Relaxed structures from a DFT study of O on Ge's site in GeSi3 (P-4m2)

They can include metastable forms and reference structures, such as a clean host or a free molecule. Learned potentials proposed many of the starting structures, and made any amorphous part.

A periodic cell (Ge11OSi36, charge +2), relaxed in r2SCAN:
48
Lattice="-3.8855 -7.7711 -5.4926 3.8855 -7.7711 5.4926 -7.7711 3.8855 5.4926" pbc="T T T"
Si -5.871 -5.778 -2.709
Si -1.943 -5.839 -2.729
Si -1.972 -11.591 -1.452
Si -1.975 -7.79 -1.378
Si -5.828 -7.745 -1.407
Si -1.981 -3.878 -1.373
Si -5.928 -3.829 -1.354
Ge -3.875 -11.637 0.001
Ge -3.922 -7.801 0.043
Ge -7.947 -3.909 0.03
Ge -3.944 -3.896 0.017
Si -0.004 -1.761 1.096
Si -7.757 -5.849 1.396
Si -3.865 -5.84 1.411
Si -7.789 -1.943 1.402
Si -3.904 -1.948 1.416
Si -3.934 -9.756 1.48
Si 0 -9.674 1.471
Si 0.06 -5.86 1.476
Si -0.03 -13.274 1.577
Si -9.744 -5.751 2.634
Si -1.902 -1.837 2.634
Si -5.811 -5.841 2.733
Si -5.853 -1.977 2.737
Si -5.934 -9.774 2.831
Si -1.963 -9.69 2.78
Si -1.913 -5.807 2.751
Si -1.874 -3.809 4.014
Si -5.782 -7.779 4.078
Si -1.835 -7.739 4.102
Si -5.821 -3.907 4.082
Si -5.848 -0.034 4.063
Si -6.125 -11.787 4.197
Si 2.237 -7.875 4.222
O -7.765 3.357 5.122
Ge -7.754 -7.684 5.424
Ge -3.85 -3.863 5.435
Ge -3.829 -7.788 5.481
Ge 0.149 -7.78 5.539
Ge -7.758 -3.883 5.494
Ge -7.767 -0.028 5.492
Ge -3.906 -0.002 5.463
Si -3.862 -5.824 6.832
Si 0 -5.799 6.898
Si -3.878 -1.94 6.861
Si -1.975 -5.863 8.225
Si -5.768 -5.843 8.245
Si -5.715 -1.979 8.322

A periodic cell (Ge11OSi36), relaxed in r2SCAN:
48
Lattice="-3.8855 -7.7711 -5.4926 3.8855 -7.7711 5.4926 -7.7711 3.8855 5.4926" pbc="T T T"
Si -3.884 -6.132 -3.961
Si -1.949 -9.703 -2.661
Si -5.827 -5.848 -2.674
Si -1.934 -5.84 -2.673
Si -1.914 -11.703 -1.374
Si -5.872 -7.767 -1.323
Si -1.911 -7.77 -1.328
Si -5.952 -3.889 -1.343
Si -2.008 -3.865 -1.349
Ge -3.848 -11.687 0.031
Ge -3.888 -7.769 0.037
Ge -8.024 -3.902 -0.008
Ge -0.046 -3.68 0.046
Ge 0.027 -7.782 0.055
Ge -3.97 -3.878 0.066
Si 0.013 -9.825 1.415
Si -3.852 -9.73 1.41
Si -7.833 -5.823 1.428
Si 0.002 -5.756 1.417
Si -7.81 -1.958 1.4
Si -3.874 -1.925 1.448
Si -3.898 -5.84 1.454
Si -0.014 -1.646 1.53
Si -5.833 -9.706 2.683
Si -1.918 -9.745 2.771
Si -5.868 -5.844 2.766
Si -1.921 -5.829 2.775
Si -5.864 -1.941 2.752
Si -1.953 -1.928 2.826
Si -6.112 -11.681 3.929
Si 2.267 -7.799 3.944
Si -5.804 -7.819 4.079
Si -1.775 -7.795 4.094
Si -5.831 -3.894 4.093
Si -1.912 -3.901 4.127
Si -5.897 0.016 4.09
Ge -3.805 -7.822 5.441
Ge -7.735 -8.003 5.528
Ge 0.277 -7.797 5.476
Ge -3.883 -3.903 5.493
Ge -3.955 0.026 5.504
Si -3.873 -5.897 6.833
Si -3.897 -1.926 6.847
Si 0.062 -5.867 6.898
Si -5.803 -5.9 8.196
Si -1.933 -5.884 8.165
Si -5.813 -1.92 8.207
O -3.868 -3.918 9.837

A periodic cell (Ge11OSi36, charge -2), relaxed in r2SCAN:
48
Lattice="-3.8855 -7.7711 -5.4926 3.8855 -7.7711 5.4926 -7.7711 3.8855 5.4926" pbc="T T T"
Si -2.101 -5.829 -2.899
Si -2.024 -9.682 -2.814
Si -5.838 -5.807 -2.805
Si -1.955 -7.726 -1.465
Si -1.902 -11.584 -1.413
Si -5.839 -7.745 -1.447
Si -5.927 -3.887 -1.422
Si -1.986 -3.918 -1.449
Ge -8.012 -3.857 -0.102
Ge -3.852 -11.661 0.015
Ge -3.882 -7.747 -0.039
Ge -0.028 -4.053 0.015
Ge -3.937 -3.87 -0.011
O -0.514 -1.007 0.24
Si -0.177 -13.715 1.1
Si -7.837 -5.79 1.336
Si -7.86 -1.937 1.34
Si -3.823 -9.68 1.369
Si -3.866 -5.816 1.387
Si -0.17 -2.117 1.388
Si -3.91 -1.902 1.366
Si 0.142 -9.677 1.507
Si 0.128 -5.937 1.521
Si -5.792 -9.652 2.645
Si -5.854 -5.79 2.692
Si -5.882 -1.914 2.683
Si -1.883 -9.693 2.75
Si -1.901 -5.853 2.764
Si -2.032 -2.001 2.813
Si -6.18 -11.572 3.937
Si -5.814 -7.737 4.031
Si -5.888 0.031 4.038
Si -1.79 -7.776 4.128
Si -5.835 -3.851 4.052
Si -1.953 -3.925 4.14
Si 2.967 -7.628 4.558
Ge -3.839 -7.767 5.429
Ge 0.338 -7.749 5.407
Ge -3.922 0.034 5.428
Ge -7.719 -7.701 5.533
Ge -7.76 -3.916 5.504
Ge -3.915 -3.901 5.513
Si -3.87 -1.891 6.839
Si -3.924 -5.873 6.878
Si -0.017 -5.863 6.878
Si -1.979 -5.792 8.179
Si -5.667 -5.685 8.439
Si -5.627 -1.986 8.416

A periodic cell (Ge11OSi36, charge +1, atomic moments summing to 0.4 μB), relaxed in r2SCAN:
48
Lattice="-3.8855 -7.7711 -5.4926 3.8855 -7.7711 5.4926 -7.7711 3.8855 5.4926" pbc="T T T"
Si -5.862 -5.777 -2.707
Si -1.962 -5.831 -2.73
Si -1.955 -11.6 -1.445
Si -1.968 -7.781 -1.39
Si -5.827 -7.745 -1.413
Si -1.982 -3.891 -1.39
Si -5.932 -3.84 -1.369
Ge -3.869 -11.644 0.004
Ge -3.916 -7.802 0.042
Ge -7.943 -3.901 0.028
Ge -3.944 -3.888 0.013
Si 0.004 -1.763 1.101
Si 0.009 -9.67 1.448
Si -7.761 -5.847 1.389
Si -3.873 -5.837 1.405
Si -3.897 -1.953 1.41
Si -7.799 -1.949 1.406
Si -0.041 -13.442 1.489
Si -3.924 -9.754 1.471
Si 0.056 -5.838 1.466
Si -9.749 -5.755 2.641
Si -1.892 -1.841 2.635
Si -5.819 -5.852 2.739
Si -1.916 -5.803 2.748
Si -5.849 -1.981 2.736
Si -5.924 -9.787 2.834
Si -1.949 -9.689 2.775
Si -1.873 -3.816 4.017
Si -5.799 -7.792 4.085
Si -1.833 -7.743 4.096
Si -5.824 -3.913 4.08
Si -5.845 -0.045 4.063
Si -6.12 -11.798 4.186
Si 2.236 -7.872 4.212
O -7.759 3.35 5.083
Ge -3.849 -3.864 5.437
Ge -3.83 -7.795 5.478
Ge 0.151 -7.777 5.54
Ge -7.756 -7.704 5.469
Ge -7.762 -3.864 5.498
Ge -7.773 -0.001 5.477
Ge -3.9 -0.008 5.47
Si -3.868 -5.834 6.827
Si 0.001 -5.806 6.909
Si -3.878 -1.946 6.866
Si -1.98 -5.878 8.222
Si -5.77 -5.843 8.243
Si -5.724 -1.974 8.323

A periodic cell (Ge11OSi36, charge -1, atomic moments summing to 0.4 μB), relaxed in r2SCAN:
48
Lattice="-3.8855 -7.7711 -5.4926 3.8855 -7.7711 5.4926 -7.7711 3.8855 5.4926" pbc="T T T"
O -3.855 -7.758 -4.281
Si -3.888 -6.11 -3.938
Si -1.922 -9.713 -2.682
Si -5.884 -5.827 -2.714
Si -1.907 -5.798 -2.691
Si -1.927 -11.708 -1.408
Si -5.893 -7.757 -1.369
Si -1.92 -7.755 -1.37
Si -5.924 -3.872 -1.394
Si -1.972 -3.822 -1.393
Ge -7.98 -3.875 -0.072
Ge -3.905 -7.761 -0.008
Ge 0.012 -7.763 0.025
Ge -3.944 -3.867 0.004
Ge -0.026 -3.635 0.019
Si 0.006 -9.816 1.371
Si -3.897 -9.718 1.376
Si -7.827 -5.797 1.372
Si -3.908 -5.822 1.397
Si 0.006 -5.722 1.374
Si -7.815 -1.941 1.352
Si -3.904 -1.909 1.38
Si -0.011 -1.636 1.552
Si -5.861 -9.742 2.678
Si -1.942 -9.73 2.716
Si -5.876 -5.832 2.724
Si -1.938 -5.814 2.72
Si -5.872 -1.914 2.709
Si -2.001 -1.922 2.781
Si -6.16 -11.657 4.03
Si -5.846 -7.816 4.03
Si -1.866 -7.776 4.043
Si -5.852 -3.873 4.047
Si -5.891 0.055 4.036
Si 2.234 -7.778 4.054
Si -1.945 -3.889 4.079
Ge -3.867 -7.788 5.411
Ge 0.153 -7.774 5.41
Ge -7.757 -8.009 5.502
Ge -3.91 -3.885 5.461
Ge 0.011 -3.894 5.479
Ge -3.966 0.028 5.478
Si -3.906 -5.863 6.819
Si -3.921 -1.922 6.837
Si -0.005 -5.847 6.853
Si -5.827 -5.815 8.193
Si -1.97 -5.798 8.165
Si -5.833 -1.965 8.216

A periodic cell (Ge11OSi36, charge -2), relaxed in r2SCAN:
48
Lattice="-3.8855 -7.7711 -5.4926 3.8855 -7.7711 5.4926 -7.7711 3.8855 5.4926" pbc="T T T"
O -3.836 -7.761 -4.259
Si -3.889 -6.11 -3.956
Si -1.925 -9.719 -2.698
Si -5.884 -5.829 -2.728
Si -1.944 -11.719 -1.424
Si -5.89 -7.757 -1.373
Si -1.92 -7.752 -1.391
Si -5.87 -3.874 -1.405
Si -1.948 -3.813 -1.415
Ge -7.913 -3.877 -0.108
Ge -0.012 -11.898 -0.001
Ge -3.895 -7.76 -0.015
Ge 0.005 -7.762 0.018
Ge -3.9 -3.863 -0.007
Ge -0.014 -3.636 0.003
Si -7.804 -1.949 1.34
Si 0.004 -9.818 1.362
Si -3.901 -9.715 1.375
Si -7.815 -5.791 1.363
Si -3.903 -5.817 1.389
Si 0.011 -5.721 1.37
Si -3.909 -1.901 1.366
Si -0.012 -1.644 1.527
Si -5.841 -9.774 2.698
Si -1.943 -9.724 2.711
Si 1.917 -9.659 2.718
Si 1.913 -5.892 2.746
Si -5.873 -5.831 2.725
Si -1.939 -5.817 2.717
Si -5.867 -1.911 2.709
Si -9.675 -1.91 2.78
Si -2.001 -1.919 2.768
Si -5.871 -7.823 4.025
Si -5.851 -3.869 4.05
Si -5.868 0.065 4.03
Si -6.119 -11.654 4.101
Si -1.92 -7.774 4.053
Si 2.205 -7.784 4.143
Si -1.954 -3.884 4.072
Ge -3.913 -7.773 5.428
Ge 0.088 -7.776 5.38
Ge -3.91 -3.884 5.472
Ge 0.002 -3.894 5.477
Ge -3.955 0.01 5.495
Si -0.024 -5.861 6.846
Si -3.916 -5.85 6.851
Si -3.924 -1.936 6.875
Si -1.955 -5.76 8.185

A periodic cell (Ge23OSi72, charge -1, atomic moments summing to 0.5 μB), relaxed in r2SCAN:
96
Lattice="7.7711 0 -10.9852 3.8855 11.6566 -5.4926 7.7711 3.8855 10.9852" pbc="T T T"
O 11.68 11.655 -15.278
Si 9.706 7.753 -12.378
Si 9.665 11.656 -12.331
Si 13.63 11.655 -12.326
Ge 7.769 3.631 -10.96
Ge 7.766 7.696 -10.972
Ge 11.644 7.765 -10.97
Ge 11.646 11.658 -10.968
Ge 7.738 11.648 -10.941
Si 7.754 5.694 -9.591
Si 11.643 5.815 -9.578
Si 7.749 9.672 -9.574
Si 11.643 9.717 -9.566
Si 15.558 13.612 -9.564
Si 7.77 1.639 -9.434
Si 9.74 1.929 -8.186
Si 9.692 5.808 -8.242
Si 9.689 9.712 -8.235
Si 13.597 9.715 -8.236
Si 13.607 13.601 -8.23
Si 5.813 3.897 -6.88
Si 9.7 3.89 -6.873
Si 5.8 7.801 -6.894
Si 9.687 7.765 -6.898
Si 13.588 7.77 -6.903
Si 5.555 11.647 -6.899
Si 9.637 11.649 -6.869
Si 13.583 11.659 -6.884
Ge 3.879 3.948 -5.463
Ge 7.754 3.884 -5.474
Ge 11.651 3.882 -5.491
Ge 7.746 7.777 -5.488
Ge 11.64 7.761 -5.504
Ge 11.621 11.646 -5.494
Ge 7.606 11.653 -5.545
Ge 15.544 11.667 -5.493
Ge 3.877 8.011 -5.447
Si 7.762 1.945 -4.062
Si 3.863 1.972 -4.071
Si 7.765 5.837 -4.077
Si 11.658 5.828 -4.091
Si 3.875 5.955 -4.086
Si 7.748 9.737 -4.098
Si 11.656 9.702 -4.086
Si 15.544 9.716 -4.099
Si 11.654 13.598 -4.093
Si 15.55 13.628 -4.105
Si 3.883 10.016 -3.936
Si 13.608 5.785 -2.771
Si 9.701 9.709 -2.762
Si 9.703 13.582 -2.763
Si 13.608 13.597 -2.761
Si 5.807 1.932 -2.73
Si 5.817 5.837 -2.739
Si 9.72 5.82 -2.744
Si 5.854 9.717 -2.688
Si 13.612 9.677 -2.742
Si 17.478 9.701 -2.742
Si 17.443 13.606 -2.7
Si 1.927 3.842 -1.409
Si 5.828 3.887 -1.396
Si 9.774 3.886 -1.384
Si 13.872 3.894 -1.4
Si 13.615 7.715 -1.408
Si 5.829 7.763 -1.371
Si 9.717 7.772 -1.403
Si 9.711 11.646 -1.408
Si 13.617 11.639 -1.422
Ge 11.809 3.883 -0.064
Ge 3.872 3.869 -0.002
Ge 7.798 3.887 -0.006
Ge 7.785 7.774 0.017
Ge 11.668 7.758 -0.004
Ge 11.668 11.644 -0.031
Ge 7.798 11.657 0.039
Si 3.865 1.919 1.394
Si 7.777 5.827 1.411
Si 11.668 5.803 1.386
Si 7.791 9.718 1.433
Si 11.66 9.714 1.393
Si 11.655 13.579 1.377
Si 5.822 5.818 2.741
Si 9.732 5.822 2.741
Si 9.731 13.635 2.74
Si 13.582 13.617 2.736
Si 13.56 5.816 2.795
Si 9.739 9.735 2.769
Si 13.59 9.714 2.754
Si 5.815 3.873 4.08
Si 9.711 3.882 4.09
Si 9.732 7.78 4.086
Si 9.727 11.707 4.099
Ge 7.761 3.877 5.479
Ge 7.773 7.778 5.465
Si 7.767 5.844 6.862
Si 9.69 5.791 8.226

A periodic cell (Ge23OSi72), relaxed in r2SCAN:
96
Lattice="7.7711 0 -10.9852 3.8855 11.6566 -5.4926 7.7711 3.8855 10.9852" pbc="T T T"
Si 9.708 5.831 -13.719
Si 9.718 9.739 -13.684
Si 9.719 7.766 -12.374
Si 9.678 11.656 -12.322
Si 13.633 11.654 -12.316
Ge 11.644 7.767 -10.953
Ge 11.654 11.661 -10.957
Ge 7.769 3.664 -10.931
Si 7.758 5.722 -9.573
Si 11.648 5.811 -9.571
Si 7.761 9.677 -9.584
Si 11.638 9.719 -9.558
Si 15.543 13.604 -9.579
Si 7.765 1.606 -9.485
Si 5.826 1.916 -8.19
Si 9.705 1.907 -8.194
Si 9.699 5.803 -8.232
Si 9.683 9.711 -8.222
Si 13.591 9.726 -8.235
Si 5.521 11.657 -7.046
Si 5.835 3.886 -6.875
Si 9.688 3.872 -6.88
Si 5.798 7.781 -6.879
Si 9.688 7.76 -6.893
Si 13.592 7.772 -6.919
Si 9.563 11.655 -6.876
Si 13.56 11.664 -6.884
Ge 3.883 3.945 -5.483
Ge 7.763 3.887 -5.46
Ge 11.649 3.873 -5.507
Ge 7.748 7.77 -5.482
Ge 11.65 7.763 -5.511
Ge 11.576 11.644 -5.5
Ge 7.507 11.651 -5.518
Ge 15.529 11.672 -5.492
Ge 3.87 7.987 -5.439
Si 7.767 1.943 -4.054
Si 3.882 1.976 -4.082
Si 7.769 5.833 -4.064
Si 11.647 5.819 -4.113
Si 3.886 5.93 -4.075
Si 7.716 9.721 -4.09
Si 11.642 9.697 -4.093
Si 15.555 9.712 -4.11
Si 11.655 13.59 -4.1
Si 15.588 13.621 -4.096
Si 3.885 10.039 -3.993
Si 13.611 5.855 -2.811
Si 9.685 9.711 -2.769
Si 13.615 9.69 -2.767
Si 9.696 13.588 -2.773
Si 13.62 13.603 -2.777
Si 5.811 1.946 -2.723
Si 9.728 1.953 -2.729
Si 5.825 5.848 -2.721
Si 9.732 5.822 -2.739
Si 5.817 9.739 -2.691
Si 13.918 3.887 -1.556
Si 1.929 3.869 -1.386
Si 5.859 3.891 -1.384
Si 9.859 3.889 -1.382
Si 13.627 7.745 -1.405
Si 5.818 7.78 -1.365
Si 9.713 7.773 -1.408
Si 9.714 11.647 -1.426
Si 13.624 11.642 -1.446
Ge 11.675 11.624 -0.061
Ge 3.891 3.872 0.006
Ge 7.852 3.885 -0.004
Ge 11.925 3.887 -0.034
Ge 7.783 7.785 0.017
Ge 11.671 7.759 -0.012
Ge 15.536 11.59 -0.002
Ge 7.809 11.655 0.031
Si 11.656 13.552 1.334
Si 3.841 1.921 1.401
Si 7.791 5.826 1.401
Si 11.704 5.812 1.391
Si 7.786 9.723 1.434
Si 11.67 9.708 1.382
Si 5.834 5.82 2.735
Si 9.747 5.819 2.727
Si 9.734 13.573 2.697
Si 13.575 13.558 2.701
Si 9.747 9.729 2.752
Si 13.586 9.704 2.763
Si 5.816 3.873 4.07
Si 9.714 3.88 4.076
Si 9.741 7.776 4.063
Si 9.72 11.681 4.1
Ge 7.781 7.793 5.436
Ge 7.765 3.877 5.467
Ge 11.623 3.884 5.528
Si 7.769 5.862 6.824
Si 9.689 5.867 8.191
O 7.774 3.885 9.855

A periodic cell (Ge23OSi72, charge -1, atomic moments summing to 0.4 μB), relaxed in r2SCAN:
96
Lattice="7.7711 0 -10.9852 3.8855 11.6566 -5.4926 7.7711 3.8855 10.9852" pbc="T T T"
O 11.672 11.646 -15.28
Si 9.706 5.813 -13.721
Si 9.673 9.719 -13.675
Si 9.705 7.747 -12.375
Si 9.666 11.657 -12.33
Si 13.636 11.651 -12.327
Ge 7.761 3.633 -10.951
Ge 11.644 7.767 -10.965
Ge 11.651 11.658 -10.97
Si 7.758 5.695 -9.59
Si 11.641 5.811 -9.578
Si 7.743 9.673 -9.576
Si 11.639 9.716 -9.566
Si 15.556 13.604 -9.562
Si 7.765 1.629 -9.434
Si 9.738 1.925 -8.189
Si 5.822 5.833 -8.228
Si 9.693 5.807 -8.236
Si 9.683 9.713 -8.231
Si 13.592 9.717 -8.235
Si 5.821 3.9 -6.881
Si 9.704 3.88 -6.877
Si 5.803 7.806 -6.899
Si 9.688 7.763 -6.899
Si 13.591 7.77 -6.903
Si 5.553 11.653 -6.896
Si 9.635 11.651 -6.875
Si 13.587 11.659 -6.889
Ge 7.76 3.888 -5.472
Ge 11.651 3.878 -5.487
Ge 3.884 3.951 -5.472
Ge 7.746 7.775 -5.49
Ge 11.641 7.762 -5.503
Ge 3.875 8.012 -5.459
Ge 7.605 11.647 -5.548
Ge 11.622 11.65 -5.499
Ge 15.546 11.668 -5.492
Si 7.762 1.941 -4.067
Si 3.866 1.973 -4.074
Si 7.764 5.836 -4.076
Si 11.659 5.824 -4.094
Si 3.876 5.955 -4.087
Si 7.75 9.73 -4.1
Si 11.656 9.703 -4.092
Si 15.549 9.709 -4.105
Si 11.654 13.592 -4.091
Si 15.557 13.626 -4.107
Si 3.88 10.009 -3.935
Si 13.602 5.786 -2.764
Si 9.702 9.713 -2.76
Si 13.613 9.683 -2.75
Si 9.698 13.589 -2.764
Si 13.612 13.597 -2.762
Si 5.81 1.941 -2.729
Si 9.719 1.95 -2.735
Si 5.817 5.845 -2.732
Si 9.72 5.821 -2.743
Si 5.856 9.721 -2.691
Si 1.92 3.839 -1.405
Si 5.827 3.89 -1.393
Si 9.78 3.887 -1.383
Si 13.877 3.894 -1.397
Si 13.615 7.72 -1.415
Si 5.829 7.77 -1.369
Si 9.716 7.77 -1.406
Si 9.713 11.65 -1.412
Si 13.609 11.637 -1.425
Ge 11.814 3.89 -0.061
Ge 3.869 3.868 0.001
Ge 7.8 3.883 -0.005
Ge 7.785 7.773 0.021
Ge 11.67 7.758 -0.007
Ge 11.664 11.647 -0.024
Ge 15.533 11.581 0.009
Ge 7.801 11.658 0.04
Ge 15.506 15.538 0.042
Si 3.862 1.909 1.389
Si 7.776 5.82 1.411
Si 11.668 5.804 1.388
Si 7.787 9.716 1.433
Si 11.666 9.708 1.391
Si 11.654 13.578 1.381
Si 5.82 5.822 2.742
Si 9.729 5.821 2.742
Si 9.729 13.646 2.744
Si 13.58 13.629 2.742
Si 13.56 5.819 2.798
Si 9.741 9.735 2.763
Si 5.816 3.875 4.081
Si 9.706 3.878 4.087
Si 9.732 7.78 4.08
Si 9.724 11.706 4.086
Ge 7.761 3.88 5.485
Ge 7.777 7.77 5.466
Si 7.766 5.84 6.873
Si 9.695 5.79 8.231

A periodic cell (Ge11OSi36), relaxed in r2SCAN:
48
Lattice="-3.8855 -7.7711 -5.4926 3.8855 -7.7711 5.4926 -7.7711 3.8855 5.4926" pbc="T T T"
Si -5.693 -5.86 -2.899
Si -1.967 -11.585 -1.48
Si -1.945 -7.753 -1.456
Si -5.762 -3.888 -1.496
Si -5.808 -7.727 -1.434
Si -1.928 -3.915 -1.429
Ge -3.861 -11.601 0.011
Ge -7.744 -7.697 0.015
Ge -3.868 -7.717 -0.016
Ge -7.721 -3.816 -0.037
Ge -3.865 -3.839 -0.02
O -0.731 -0.766 -0.009
Si 0.195 -13.647 1.118
Si -0.233 -1.869 1.182
Si -3.85 -9.651 1.397
Si 0.031 -9.686 1.4
Si -3.853 -5.769 1.382
Si -7.766 -5.739 1.386
Si -7.695 -1.88 1.393
Si -3.91 -1.908 1.423
Si 0.08 -5.874 1.485
Si -9.825 -5.734 2.578
Si -1.906 -9.673 2.737
Si -5.8 -5.7 2.725
Si -9.677 -1.946 2.666
Si -5.775 -9.596 2.777
Si -1.915 -5.797 2.756
Si -1.976 -1.927 2.763
Si -5.81 -1.842 2.781
Si -1.917 -7.731 4.101
Si -5.768 -7.624 4.061
Si -1.925 -3.861 4.107
Si -5.798 -3.79 4.107
Si -5.813 0.109 4.12
Si -5.951 -11.367 4.329
Si 2.024 -7.954 4.35
Ge -7.745 -7.693 5.405
Ge -3.85 -7.686 5.522
Ge -7.761 -3.868 5.474
Ge -3.861 -3.815 5.529
Ge -7.758 -0.049 5.507
Ge -0.028 -7.707 5.577
Si -3.851 -5.743 6.948
Si -3.839 -1.873 6.932
Si -0.016 -5.726 6.974
Si -5.812 -5.836 8.259
Si -1.986 -5.623 8.405
Si -5.715 -2.017 8.388

A periodic cell (Ge11OSi36, charge -1, atomic moments summing to 0.4 μB), relaxed in r2SCAN:
48
Lattice="-3.8855 -7.7711 -5.4926 3.8855 -7.7711 5.4926 -7.7711 3.8855 5.4926" pbc="T T T"
Si -2.06 -9.65 -2.894
Si -5.752 -5.84 -2.829
Si -1.959 -11.619 -1.469
Si -1.953 -7.761 -1.457
Si -5.829 -7.746 -1.421
Si -1.938 -3.952 -1.411
Si -5.82 -3.901 -1.448
Ge -7.798 -3.845 -0.058
Ge -3.863 -11.645 0.007
Ge -3.874 -7.753 -0.021
Ge -7.771 -7.741 0.009
Ge 0.01 -3.952 0.016
Ge -3.888 -3.874 -0.01
O -0.775 -0.828 0.035
Si 0.053 -13.703 1.204
Si -0.235 -1.909 1.212
Si -3.855 -9.685 1.387
Si 0.037 -9.719 1.41
Si -7.795 -5.772 1.371
Si -3.871 -5.812 1.388
Si -7.767 -1.923 1.383
Si -3.928 -1.944 1.418
Si 0.079 -5.897 1.484
Si -1.913 -9.706 2.741
Si -5.833 -5.773 2.726
Si -9.746 -1.949 2.67
Si -5.773 -9.679 2.752
Si -1.923 -5.826 2.757
Si -1.996 -1.951 2.773
Si -5.853 -1.901 2.758
Si -1.923 -7.767 4.094
Si -5.808 -7.713 4.058
Si -1.937 -3.889 4.111
Si -5.82 -3.846 4.095
Si -5.828 0.054 4.089
Si -5.99 -11.503 4.216
Si 2.07 -7.982 4.343
Ge -7.764 -7.755 5.46
Ge -0.001 -7.757 5.538
Ge -3.873 -7.734 5.498
Ge -7.772 -3.901 5.487
Ge -3.882 -3.865 5.522
Si -3.856 -5.808 6.923
Si -0.01 -5.797 6.94
Si -3.846 -1.916 6.92
Si -5.795 -5.872 8.267
Si -1.953 -5.703 8.327
Si -5.71 -2.048 8.391

A periodic cell (Ge11OSi36), relaxed in HSE06:
48
Lattice="-3.8855 -7.7711 -5.4926 3.8855 -7.7711 5.4926 -7.7711 3.8855 5.4926" pbc="T T T"
Si -3.879 -6.134 -3.959
Si -1.953 -9.706 -2.661
Si -5.823 -5.838 -2.677
Si -1.934 -5.837 -2.67
Si -1.906 -11.698 -1.363
Si -5.873 -7.764 -1.335
Si -1.908 -7.771 -1.331
Si -5.962 -3.889 -1.333
Si -1.999 -3.87 -1.337
Ge -3.849 -11.683 0.032
Ge -3.889 -7.768 0.027
Ge -8.041 -3.893 -0.006
Ge 0.027 -7.782 0.061
Ge -3.97 -3.881 0.064
Ge -0.039 -3.673 0.057
Si 0.009 -9.825 1.41
Si -3.848 -9.724 1.407
Si -7.837 -5.817 1.424
Si -3.898 -5.843 1.449
Si 0.005 -5.754 1.413
Si -7.808 -1.956 1.405
Si -3.867 -1.928 1.445
Si -0.013 -1.642 1.528
Si -5.83 -9.704 2.685
Si -1.918 -9.749 2.776
Si -5.87 -5.844 2.762
Si -1.921 -5.832 2.771
Si -5.857 -1.938 2.752
Si -1.948 -1.935 2.827
Si -6.122 -11.683 3.923
Si 2.265 -7.801 3.937
Si -5.806 -7.816 4.084
Si -1.766 -7.795 4.095
Si -5.834 -3.894 4.093
Si -1.917 -3.907 4.13
Si -5.896 0.02 4.092
Ge -3.801 -7.83 5.436
Ge -7.731 -8.008 5.539
Ge 0.284 -7.799 5.48
Ge -3.888 -3.906 5.497
Ge -3.953 0.028 5.503
Si -3.883 -5.906 6.828
Si -3.894 -1.924 6.847
Si 0.062 -5.866 6.895
Si -5.807 -5.908 8.2
Si -1.94 -5.885 8.156
Si -5.811 -1.915 8.21
O -3.873 -3.921 9.833

A periodic cell (Ge11OSi36, charge -1, net moment 1 μB), relaxed in HSE06:
48
Lattice="-3.8855 -7.7711 -5.4926 3.8855 -7.7711 5.4926 -7.7711 3.8855 5.4926" pbc="T T T"
O -3.856 -7.76 -4.277
Si -3.888 -6.116 -3.934
Si -1.92 -9.716 -2.681
Si -5.885 -5.822 -2.713
Si -1.933 -11.719 -1.414
Si -5.894 -7.754 -1.367
Si -1.913 -7.751 -1.377
Si -5.914 -3.864 -1.392
Si -1.969 -3.812 -1.401
Ge -7.969 -3.875 -0.082
Ge 0.001 -11.909 0.008
Ge -3.897 -7.756 -0.014
Ge 0.008 -7.761 0.034
Ge -3.935 -3.861 0.002
Ge -0.026 -3.622 0.009
Si -7.808 -1.943 1.345
Si 0.008 -9.826 1.355
Si -3.893 -9.714 1.368
Si -7.825 -5.793 1.368
Si -3.908 -5.818 1.395
Si 0.005 -5.709 1.365
Si -3.908 -1.903 1.379
Si -0.011 -1.634 1.555
Si -5.849 -9.746 2.683
Si -1.937 -9.726 2.709
Si 1.927 -5.867 2.724
Si -5.876 -5.833 2.726
Si -1.936 -5.822 2.718
Si -5.873 -1.919 2.715
Si -9.674 -1.907 2.796
Si -2.004 -1.923 2.783
Si -6.146 -11.655 4.038
Si -5.857 -7.818 4.035
Si -5.886 0.059 4.034
Si -1.872 -7.782 4.052
Si 2.224 -7.783 4.065
Si -5.856 -3.877 4.057
Si -1.951 -3.895 4.081
Ge -3.877 -7.785 5.41
Ge 0.152 -7.775 5.403
Ge -3.913 -3.885 5.471
Ge 0.007 -3.898 5.479
Ge -3.966 0.023 5.484
Si -3.908 -5.864 6.826
Si -0.005 -5.856 6.849
Si -3.92 -1.924 6.853
Si -5.837 -5.803 8.19
Si -1.965 -5.788 8.168

A periodic cell (Ge11OSi36, charge -2), relaxed in HSE06:
48
Lattice="-3.8855 -7.7711 -5.4926 3.8855 -7.7711 5.4926 -7.7711 3.8855 5.4926" pbc="T T T"
O -3.833 -7.762 -4.246
Si -3.889 -6.115 -3.951
Si -1.919 -9.721 -2.701
Si -5.889 -5.83 -2.729
Si -1.963 -11.733 -1.44
Si -5.887 -7.756 -1.367
Si -1.908 -7.751 -1.395
Si -5.859 -3.869 -1.408
Si -1.947 -3.797 -1.428
Ge -7.897 -3.875 -0.121
Ge -0.036 -11.915 -0.014
Ge -3.882 -7.757 -0.019
Ge 0.003 -7.76 0.033
Ge -3.892 -3.861 -0.012
Ge -0.015 -3.62 -0.013
Si 0.007 -9.834 1.346
Si -7.798 -1.953 1.334
Si -3.901 -9.711 1.369
Si -7.808 -5.783 1.356
Si -3.904 -5.815 1.387
Si 0.013 -5.703 1.361
Si -3.915 -1.898 1.361
Si -0.013 -1.641 1.532
Si -5.831 -9.779 2.708
Si -1.938 -9.719 2.702
Si 1.909 -9.637 2.712
Si 1.904 -5.92 2.747
Si -5.873 -5.837 2.728
Si -1.937 -5.822 2.714
Si -5.868 -1.916 2.714
Si -9.67 -1.905 2.778
Si -2.007 -1.917 2.768
Si -5.879 -7.826 4.036
Si -5.861 0.069 4.027
Si -6.104 -11.647 4.116
Si -1.927 -7.777 4.059
Si -5.856 -3.875 4.059
Si -1.962 -3.888 4.074
Si 2.191 -7.791 4.163
Ge -3.917 -7.771 5.431
Ge 0.082 -7.777 5.371
Ge -3.915 -3.885 5.482
Ge -0.004 -3.897 5.478
Ge -3.954 0.008 5.501
Si -0.029 -5.87 6.84
Si -3.912 -5.85 6.861
Si -3.921 -1.939 6.888
Si -1.946 -5.745 8.195
